Relaxed surfaces of YAsO3 (P21/m)

Miller indices refer to the conventional cell with roughly a = 4.3 Å, b = 5.1 Å, c = 6.0 Å, beta = 105.5°. A slab's termination, or an adsorbate's site, needn't be the most stable one. Unless it was free, the lattice is the bulk crystal's, which may come from another functional.

A (10-1) slab (6 As, 18 O and 6 Y atoms), relaxed in r2SCAN with the first 12 atoms held:
30
Lattice="5.1819 0 0 0 6.3199 0 0 0 26.392" pbc="T T F"
As 3.886 1.721 11.072
As 1.295 0.168 11.485
O 2.592 5.343 11.842
O 5.181 5.343 11.842
Y 1.295 3.526 12.63
O 1.295 1.087 12.984
O 3.886 2.691 13.408
Y 3.886 0.252 13.762
O 0.001 4.756 14.55
O 2.59 4.756 14.55
As 3.886 3.61 14.907
As 1.295 2.057 15.32
As 1.295 4.997 7.349
O 1.295 0.219 8.155
O 0.074 4.067 8.295
O 2.517 4.067 8.295
Y 1.295 2.228 8.978
O 3.886 0.846 9.563
Y 3.886 4.824 9.85
O 2.601 2.896 10.757
O 5.172 2.896 10.757
O 0.01 0.882 15.635
O 2.581 0.882 15.635
Y 1.295 5.274 16.542
O 1.295 2.932 16.829
Y 3.886 1.55 17.414
O 2.664 6.031 18.097
O 5.108 6.031 18.097
O 3.886 3.559 18.237
As 3.886 5.101 19.043

A (11-1) slab (8 As, 24 O and 8 Y atoms), relaxed in r2SCAN with the first 18 atoms held:
40
Lattice="6.3199 0 0 1.8891 6.4465 0 0 0 26.726" pbc="T T F"
As 2.057 2.503 11.217
O 4.58 5.73 11.221
O 4.756 1.005 11.368
Y 2.141 5.941 11.506
Y 5.415 3.184 12.137
O 0.912 1.673 12.275
As 3.61 0.175 12.427
O 2.976 3.395 12.422
O 6.645 5.367 12.911
O 2.801 6.039 13.815
O 4.58 1.565 14.304
As 3.946 4.784 14.299
O 6.645 3.286 14.451
Y 2.141 1.775 14.589
Y 7.304 5.466 15.22
O 2.801 3.955 15.358
As 5.5 2.456 15.509
O 4.865 5.676 15.505
O 5.422 1.771 7.749
As 0.163 0.355 7.895
O 4.889 5.085 8.183
O 2.646 3.209 8.259
Y 6.597 3.613 8.622
O 7.275 5.923 9.025
O 1.226 1.053 9.137
Y 3.625 1.068 9.107
As 3.616 4.382 9.168
O 4.717 3.145 9.926
O 7.246 3.801 10.773
O 6.63 1.159 15.952
O 2.84 1.814 16.8
As 3.94 0.578 17.558
Y 3.931 3.891 17.619
O 6.33 3.907 17.589
O 2.17 5.483 17.701
Y 0.959 1.347 18.104
O 4.91 1.75 18.467
O 4.557 6.321 18.543
As 7.394 4.605 18.83
O 2.134 3.189 18.977

A (010) slab (6 As, 18 O and 6 Y atoms), relaxed in r2SCAN with the first 12 atoms held:
30
Lattice="4.2749 0 0 1.4821 5.6694 0 0 0 30.8483" pbc="T T F"
O 1.794 1.973 12.832
O 3.963 3.696 12.835
O 3.73 0.626 14.129
As 1.979 0.788 14.129
Y 1.698 3.951 14.129
O 1.794 1.973 15.425
O 3.963 3.696 15.423
Y 4.059 1.719 16.72
As 3.778 4.881 16.72
O 2.027 5.044 16.72
O 1.794 1.973 18.014
O 3.963 3.696 18.016
O 2.442 2.732 7.864
As 2.203 1.205 8.65
O 3.77 0.67 9.313
Y 1.773 4.155 9.347
O 1.751 2.003 10.243
O 3.929 3.868 10.209
Y 4.054 1.713 11.45
O 2.024 5.028 11.588
As 3.788 4.956 11.637
As 1.969 0.713 19.211
O 3.733 0.641 19.261
Y 1.703 3.957 19.398
O 1.828 1.801 20.639
O 4.006 3.666 20.606
Y 3.984 1.515 21.501
O 1.987 5 21.536
As 3.554 4.465 22.199
O 3.315 2.937 22.985

A (11-2) slab (10 As, 30 O and 10 Y atoms), relaxed in r2SCAN with the first 18 atoms held:
50
Lattice="6.7176 0 0 2.2199 7.8654 0 0 0 27.4564" pbc="T T F"
O 2.651 2.457 11.815
Y 4.859 4.211 12.062
As 6.457 1.062 12.404
O 7.795 7.402 12.527
O 2.419 5.035 12.552
As 1.537 3.51 12.676
Y 3.135 0.36 13.017
O 5.343 2.115 13.265
O 0.858 0.68 13.717
O 4.416 6.177 13.74
O 6.649 4.742 14.191
Y 2.139 6.497 14.439
As 3.737 3.347 14.781
O 2.855 1.822 14.904
O 6.416 7.321 14.929
As 5.534 5.795 15.053
Y 7.132 2.646 15.394
O 2.623 4.401 15.642
As 7.122 4.044 7.301
O 6.957 2.373 7.764
O 5.539 4.623 7.803
Y 3.756 3.751 8.55
O 1.515 4.468 8.759
O 3.048 1.691 8.969
O 5.608 0.227 9.558
Y 0.752 1.943 9.771
As 4.706 6.658 9.891
As 4.251 1.164 10.193
O 5.067 2.762 10.187
O 3.663 5.199 10.187
Y 8.13 5.978 10.618
O 3.663 7.73 10.821
O 5.828 6.168 11.188
O 7.155 3.853 11.338
O 4.836 3.004 16.118
O 6.164 0.689 16.269
O 3.831 6.993 16.636
Y 3.862 0.879 16.839
O 1.611 1.658 17.269
O 6.925 4.095 17.269
As 7.741 5.693 17.263
As 0.568 0.199 17.565
Y 4.522 4.915 17.685
O 6.383 6.63 17.899
O 2.226 5.166 18.488
O 3.759 2.389 18.698
Y 1.518 3.106 18.906
O 6.452 2.234 19.653
O 5.035 4.484 19.693
As 4.87 2.813 20.155
